Relaxed structures: amorphous Si73P20B7 oxide

A learned potential made each cell by melting and quenching, and DFT then relaxed it at 0 K.

A cell of the glass, with its volume free (B2O66P6Si24), relaxed in r2SCAN+rVV10:
98
Lattice="11.3791 0 0 0 11.3791 0 0 0 11.3791" pbc="T T T"
O 7.402 3.039 0.028
O 5.062 9.847 0.031
O 3.531 5.421 0.116
O 0.843 3.817 0.273
O 2.951 2.162 0.482
O 9.589 4.438 0.46
Si 0.32 7.407 0.583
O 1.928 7.507 0.576
O 6.734 8.278 0.888
O 9.891 0.978 1.021
Si 8.088 4.11 1.022
Si 3.18 6.66 1.1
Si 7.84 7.08 1.118
Si 11.044 4.463 1.167
O 7.319 5.546 1.163
O 4.349 7.788 1.183
P 5.381 8.886 1.167
O 10.989 8.645 1.331
O -0.001 6.03 1.384
Si 3.389 2.034 2.038
O 4.601 0.959 2.261
O 8.791 7.591 2.31
O 5.375 9.727 2.435
O 2.819 10.467 2.375
Si 10.074 0.272 2.478
O 8.234 3.428 2.473
Si 9.904 8.76 2.54
O 9.24 10.249 2.547
O 3.8 3.492 2.583
O 10.885 3.651 2.562
O 3.05 6.045 2.575
O 0.219 11.154 2.593
O 2.092 1.553 2.882
Si 4.302 10.885 2.969
O 6.166 7.035 3.107
Si 1.687 11.377 3.158
Si 9.565 3.056 3.33
O 9.679 1.451 3.519
Si 3.518 4.781 3.474
O 10.67 8.433 3.901
O 4.937 5.103 4.211
P 5.99 6.253 4.331
O 4.304 10.879 4.544
O 2.325 4.558 4.56
O 9.402 3.862 4.706
O 0.887 6.588 4.738
O 1.839 11.014 4.694
O 7.274 5.522 4.782
Si 10.925 7.446 5.13
O 9.662 6.472 5.299
Si 8.754 5.151 5.398
O 5.476 7.106 5.525
P 1.716 5.561 5.619
Si 3.031 10.516 5.714
O 10.704 10.721 5.652
O 3.575 8.951 5.865
O 2.972 6.398 5.998
Si 4.08 7.527 6.31
O 11.184 8.355 6.462
P 0.108 9.932 6.592
O 0.917 4.979 6.677
O 3.585 0.235 6.793
O 1.6 10.052 6.831
O 8.535 4.738 6.916
O 3.589 3.871 7.507
O 6.185 0.298 7.637
O 4.455 7.403 7.865
Si 4.61 0.399 7.99
O 6.912 6.384 8.134
O 10.941 10.214 8.107
O 8.564 11.16 8.175
Si 8.237 5.469 8.297
B 7.173 0.452 8.673
O 9.462 6.447 8.697
O 4.266 1.786 8.827
P 3.639 3.205 8.797
Si 5.695 7.142 8.85
O 7.371 1.827 8.942
P 9.626 10.386 8.89
O 4.365 10.558 9.063
O 9.188 8.965 9.284
O 8.067 4.332 9.392
O 6.175 8.568 9.417
O 2.238 3.047 9.516
Si 8.092 2.815 9.931
O 4.511 3.994 9.864
Si 9.644 7.5 9.885
Si 5.651 10.025 9.87
O 6.856 11.072 9.89
O 9.626 2.272 10.127
O 5.199 6.271 10.118
O 10.089 11.033 10.209
O 11.165 7.447 10.428
B 4.408 5.227 10.464
O 0.631 1.36 10.803
Si 10.417 1.111 10.89
Si 1.671 2.595 10.976
O 8.643 7.201 11.097

A cell of the glass, with its volume free (B3O68P7Si23), relaxed in r2SCAN+rVV10:
101
Lattice="11.2483 0 0 0 11.2483 0 0 0 11.2483" pbc="T T T"
O 5.248 1.019 0.011
O 1.398 3.568 0.094
P 1.83 2.114 0.505
Si 10.622 10.01 0.76
O 3.375 2.194 0.865
O 5.256 7.743 0.872
B 4.32 1.199 0.989
O 7.791 3.717 1.474
O 1.027 1.519 1.551
Si 3.701 7.596 1.551
O 0.432 8.992 1.557
O 2.454 6.325 1.944
O 10.136 10.971 1.917
O 2.88 9.003 2.02
O 4.436 0.388 2.124
O 8.246 1.312 2.345
O 5.878 2.219 2.669
Si 7.469 2.66 2.675
P 1.502 9.22 2.701
O 0.2 5.717 2.9
Si 9.174 0.187 3.073
O 4.376 7.24 3.052
P 1.576 6.369 3.166
P 5.17 0.992 3.36
O 8.359 10.115 3.516
O 1.311 10.394 3.518
O 1.328 7.847 3.577
O 6.174 8.76 3.569
B 5.305 7.766 3.861
O 6.211 0.09 3.994
B 10.536 5.524 3.975
O 7.683 3.29 4.112
O 10.069 4.268 4.158
O 4.173 1.513 4.312
O 2.148 5.582 4.332
O 9.785 0.902 4.362
Si 7.015 9.878 4.377
O 10.224 6.576 4.767
O 4.012 10.06 4.903
Si 8.796 3.852 5.134
O 5.452 7.152 5.12
O 2.885 3.237 5.184
Si 2.601 4.719 5.655
O 8.202 5.24 5.752
Si 3.901 2.171 5.907
O 3.026 7.64 5.897
O 7.386 9.591 5.901
Si 9.737 1.113 5.975
O 4.033 5.369 6.147
P 4.281 6.918 6.101
P 3.331 10.462 6.133
O 5.587 2.474 6.152
O 9.252 2.683 6.161
Si 9.307 6.412 6.155
O 1.838 10.06 6.268
O 3.306 0.736 6.469
O 0.028 0.868 6.461
O 1.415 4.753 6.707
O 8.826 7.813 6.679
O 8.794 0.078 6.759
Si 8.806 9.573 6.948
O 10.534 9.581 6.864
Si 0.489 10.649 7
O 10.184 5.474 7.165
O 4.131 9.923 7.405
O 3.742 2.946 7.547
O 4.934 7.286 7.477
Si 5.335 2.908 7.696
Si 0.34 5.106 7.825
O 6.056 4.34 8.301
Si 4.234 8.557 8.257
O 1.02 10.913 8.507
O 0.8 6.425 8.62
O 8.442 9.486 8.602
O 5.879 1.779 8.748
O 2.76 8.185 8.756
O 0.175 3.949 8.976
O 9.673 7.319 9.515
O 5.166 8.704 9.572
P 6.228 4.722 9.788
Si 11.184 6.947 9.876
Si 8.735 8.587 9.911
Si 1.36 11.132 10.032
O 5.633 6.073 10.081
O 7.717 4.658 10.229
O 1.898 1.398 10.347
Si 6.075 2.002 10.314
Si 2.3 8.5 10.269
O 0.699 8.267 10.362
O 2.513 10.098 10.541
O 5.515 3.595 10.594
Si 0.062 4.155 10.586
Si 5.839 7.69 10.634
O 7.403 7.923 10.556
O 7.647 2.08 10.689
O 0.043 10.945 10.9
O 11.197 5.723 10.96
O 9.944 3.423 11.1
Si 8.359 3.442 11.228
O 3.076 7.51 11.235
O 9.416 9.27 11.23

A cell of the glass, with its volume free (B2O66P6Si24), relaxed in r2SCAN+rVV10:
98
Lattice="11.2523 0 0 0 11.2523 0 0 0 11.2523" pbc="T T T"
O 7.984 2.76 0.026
O 1.33 9.234 0.094
O 9.63 0.741 0.66
O 3.086 4.496 0.777
O 7.056 10.769 0.778
O 5.487 3.335 0.943
O 8.145 7.612 0.87
O 4.61 10.927 0.939
O 9.846 9.651 0.98
Si 7.073 3.522 1.132
O 7.406 5.116 1.084
Si 6.849 6.639 1.067
Si 9.68 8.051 1.057
Si 2.264 5.789 1.206
B 9.375 10.856 1.359
O 0.95 5.355 2.029
O 3.257 6.673 2.138
B 7.265 10.839 2.179
O 6.008 6.946 2.42
O 10.2 7.404 2.448
O 7.528 2.835 2.535
Si 4.673 10.485 2.549
O 8.564 10.906 2.505
O 9.98 3.802 2.671
O 4.324 8.944 2.667
Si 4.502 7.36 2.862
O 6.211 10.787 3.016
Si 0.069 4.614 3.131
O 3.684 0.068 3.474
Si 8.752 3.143 3.538
O 0.922 3.463 3.856
P 10.228 7.233 4.003
O 4.607 4.564 4.116
O 10.903 5.828 4.18
O 9.081 1.787 4.393
O 0.088 8.273 4.395
O 8.335 4.34 4.533
O 4.432 7.069 4.488
O 8.959 7.4 4.693
Si 2.87 0.114 4.867
O 1.683 10.269 4.852
O 2.367 1.623 5.01
O 10.378 10.714 5.02
P 4.836 5.656 5.053
Si 1.193 2.686 5.226
Si 0.278 9.613 5.303
Si 9.897 0.937 5.517
O 6.335 5.863 5.498
O 11.185 1.861 5.843
Si 7.427 4.683 5.792
O 6.555 3.357 6.184
O 3.798 11.026 6.152
O 1.576 3.847 6.269
O 4.074 5.538 6.403
O 9.086 0.623 6.894
O 0.331 9.108 6.853
O 8.385 5.082 7.039
O 2.271 7.289 7.114
O 6.625 1.024 7.54
Si 6.307 2.609 7.593
Si 3.311 6.184 7.684
Si 3.796 10.55 7.687
Si 1.473 8.499 7.831
O 5.165 9.649 7.802
Si 1.598 3.784 7.869
Si 8.009 0.377 8.065
O 4.787 2.817 8.053
O 2.532 9.67 8.112
O 2.207 2.372 8.332
O 0.048 3.879 8.358
O 2.469 5.017 8.415
O 7.552 10.06 8.364
O 7.464 3.186 8.585
Si 8.068 4.694 8.581
O 4.37 6.835 8.698
O 3.869 0.46 8.772
P 6.272 9.327 8.815
Si 3.672 2.046 8.953
O 6.555 7.902 8.956
O 6.982 5.643 9.181
O 0.853 7.907 9.217
O 8.587 0.793 9.498
O 9.381 4.775 9.533
Si 5.594 6.307 9.676
P 10.714 4.009 9.804
O 4.863 4.867 10.123
O 10.33 2.547 10.166
O 5.718 9.849 10.211
O 5.899 1.096 10.444
O 3.658 2.544 10.468
Si 9.065 1.701 10.742
O 0.338 4.634 10.771
P 0.92 7.951 10.795
Si 4.298 3.838 11.201
O 1.85 6.763 11.194
O 5.776 6.971 11.161
O 10.7 7.485 11.163
P 5.784 11.106 11.179

A cell of the glass, with its volume free (B3O68P7Si23), relaxed in r2SCAN+rVV10:
101
Lattice="11.5121 0 0 0 11.5121 0 0 0 11.5121" pbc="T T T"
Si 0.379 10.786 0.141
O 10.285 10.837 0.299
O 5.772 8.708 0.419
Si 8.671 10.862 0.359
O 4.598 11.113 0.395
O 10.795 2.055 0.926
O 2.219 2.481 0.94
Si 7.233 8.287 1.001
O 7.973 0.594 1.164
O 9.764 4.101 1.222
O 8.137 9.602 1.267
O 1.036 11.251 1.565
P 4.364 11.269 1.936
O 3.966 1.263 2.084
B 2.927 2.185 2.06
Si 10.406 2.982 2.266
O 7.019 7.378 2.336
O 3.424 10.315 2.514
O 5.816 11.113 2.506
Si 7.223 0.424 2.604
O 0.13 3.593 3.081
Si 0.849 10.945 3.141
O 9.44 2.164 3.21
O 2.633 2.794 3.249
O 6.78 1.812 3.268
O 0.709 9.388 3.396
O 10.951 0.103 3.583
O 8.325 11.31 3.635
O 3.863 5.736 3.905
P 6.968 7.404 3.919
Si 9.576 0.756 4.028
O 1.541 7.104 4.005
Si 1.368 3.354 4.086
O 1.873 0.148 4.248
O 5.473 3.571 4.337
O 6.431 5.979 4.32
O 8.484 7.275 4.256
O 6.25 8.527 4.494
Si 0.646 8.316 4.58
Si 6.567 2.464 4.72
Si 5.122 5.084 4.697
Si 2.505 6.075 4.737
O 10.652 7.812 4.787
O 1.727 4.664 4.919
O 0.934 2.221 5.182
B 9.44 7.412 5.234
O 7.948 3.151 5.285
P 1.45 0.82 5.605
O 9.51 1.184 5.575
O 6.148 1.421 5.9
O 1.217 8.928 5.976
O 2.897 6.732 6.181
O 2.877 1.184 6.271
P 8.992 2.502 6.315
O 4.666 4.93 6.253
O 0.597 0.084 6.513
O 9.191 7.131 6.548
O 10.039 3.435 6.679
Si 3.865 5.969 7.217
Si 6.659 1.014 7.429
O 8.12 1.884 7.417
Si 0.703 8.61 7.479
O 4.787 0.198 7.561
O 0.257 6.992 7.563
P 3.561 1.015 7.667
Si 10.203 7.455 7.792
O 10.648 9.063 7.787
O 7.233 11.056 7.84
O 5.103 6.729 7.955
O 3.92 2.491 8.09
O 2.963 5.42 8.464
O 1.732 9.031 8.649
O 2.526 0.441 8.668
O 6.188 1.849 8.804
O 5.529 4.22 8.829
O 7.651 8.654 9.003
P 5.07 2.797 9.233
Si 5.629 5.825 9.213
O 9.589 6.96 9.198
Si 7.186 10.195 9.197
O 7.158 6.084 9.489
B 1.723 1.003 9.69
O 5.661 10.17 9.735
Si 8.135 7.322 9.795
O 1.78 2.338 9.85
Si 3.003 5.839 10.056
Si 1.982 8.664 10.221
O 9.455 3.015 10.348
O 4.577 6.156 10.404
O 2.006 7.057 10.372
O 8.126 10.824 10.361
O 0.961 0.213 10.465
O 4.565 2.622 10.584
O 3.441 9.174 10.648
O 2.612 4.613 10.989
Si 1.741 3.3 11.148
Si 4.872 9.738 11.054
O 0.215 3.921 11.175
O 0.854 9.292 11.206
O 8.083 7.473 11.401
P 10.333 3.269 11.465

A cell of the glass, with its volume free (BO67P7Si24), relaxed in r2SCAN+rVV10:
99
Lattice="11.474 0 0 0 11.474 0 0 0 11.474" pbc="T T T"
O 3.858 4.068 0.036
P 8.192 8.529 0.042
Si 11.124 8.745 0.013
Si 6.491 5.906 0.117
O 8.617 0.334 0.17
O 0.122 1.354 0.228
O 7.348 7.248 0.349
O 11.113 10.331 0.253
O 9.662 8.065 0.361
Si 5.332 1.309 0.535
Si 1.365 6.345 0.63
O 3.766 0.933 0.691
O 0.73 7.807 0.782
P 2.903 11.101 0.814
O 6.136 11.437 0.947
O 8.188 3.448 1.167
Si 0.055 0.051 1.338
O 7.866 9.452 1.274
Si 7.66 11.068 1.26
O 5.745 2.511 1.526
O 6.257 5.162 1.541
O 1.705 0.133 1.641
O 3.725 10.156 1.784
Si 6.767 3.674 1.971
O 1.301 5.693 2.099
O 10.465 0.906 2.308
O 0.02 10.149 2.602
O 8.027 0.084 2.755
P 4.156 9.921 3.297
O 5.093 8.819 3.404
Si 9.368 0.626 3.459
O 7.077 3.58 3.537
Si 1.208 6.28 3.639
O 1.792 7.756 3.631
O 4.757 11.35 3.708
O 2.834 9.857 4.104
P 0.022 10.505 4.068
O 0.834 0.347 4.222
O 11.138 6.243 4.235
O 8.971 1.879 4.386
O 10.038 10.93 4.465
O 9.302 4.438 4.612
O 2.057 5.268 4.597
B 1.994 8.752 4.626
Si 8.19 3.274 4.668
O 1.412 2.757 4.932
O 0.583 9.422 4.951
Si 4.633 0.564 5.188
O 5.424 1.968 5.346
O 3.105 0.925 5.426
Si 1.559 1.227 5.363
Si 10.4 5.327 5.352
Si 1.566 4.172 5.677
O 2.446 8.283 5.87
O 7.462 3.292 6.12
O 0.062 4.517 6.159
O 5.106 10.985 6.311
Si 5.986 2.83 6.617
O 9.59 6.015 6.62
O 0.874 0.872 6.774
O 2.514 4.114 6.986
O 3.839 6.403 7.047
O 5.104 4.111 7.093
Si 3.182 7.865 7.201
Si 3.795 4.909 7.597
O 11.045 7.622 7.61
O 4.387 8.841 7.654
Si 4.423 10.442 7.683
O 2.926 11.018 7.78
O 6.005 1.877 7.898
P 9.997 6.553 8.017
Si 1.417 11.454 8.019
O 0.52 10.11 8.088
O 2.045 7.885 8.388
Si 0.592 8.568 8.516
O 10.956 5.357 8.734
O 8.909 6.833 8.924
O 5.235 11.014 8.941
Si 6.142 0.848 9.119
O 7.674 0.345 9.153
O 3.561 5.071 9.227
O 1.337 0.966 9.3
O 10.252 0.835 9.521
O 0.074 3.216 9.812
O 11.429 8.395 9.958
Si 8.771 0.928 10.147
Si 0.103 1.539 10.137
P 11.085 4.637 10.1
O 8.505 2.542 10.168
O 7.975 9.191 10.241
O 5.72 1.645 10.474
O 7.254 4.851 10.621
P 3.822 5.314 10.756
O 5.103 6.225 10.81
O 9.793 4.657 10.9
O 0.589 5.373 10.989
O 2.601 10.413 11.037
Si 8.388 3.82 11.085
O 2.792 6.371 11.315
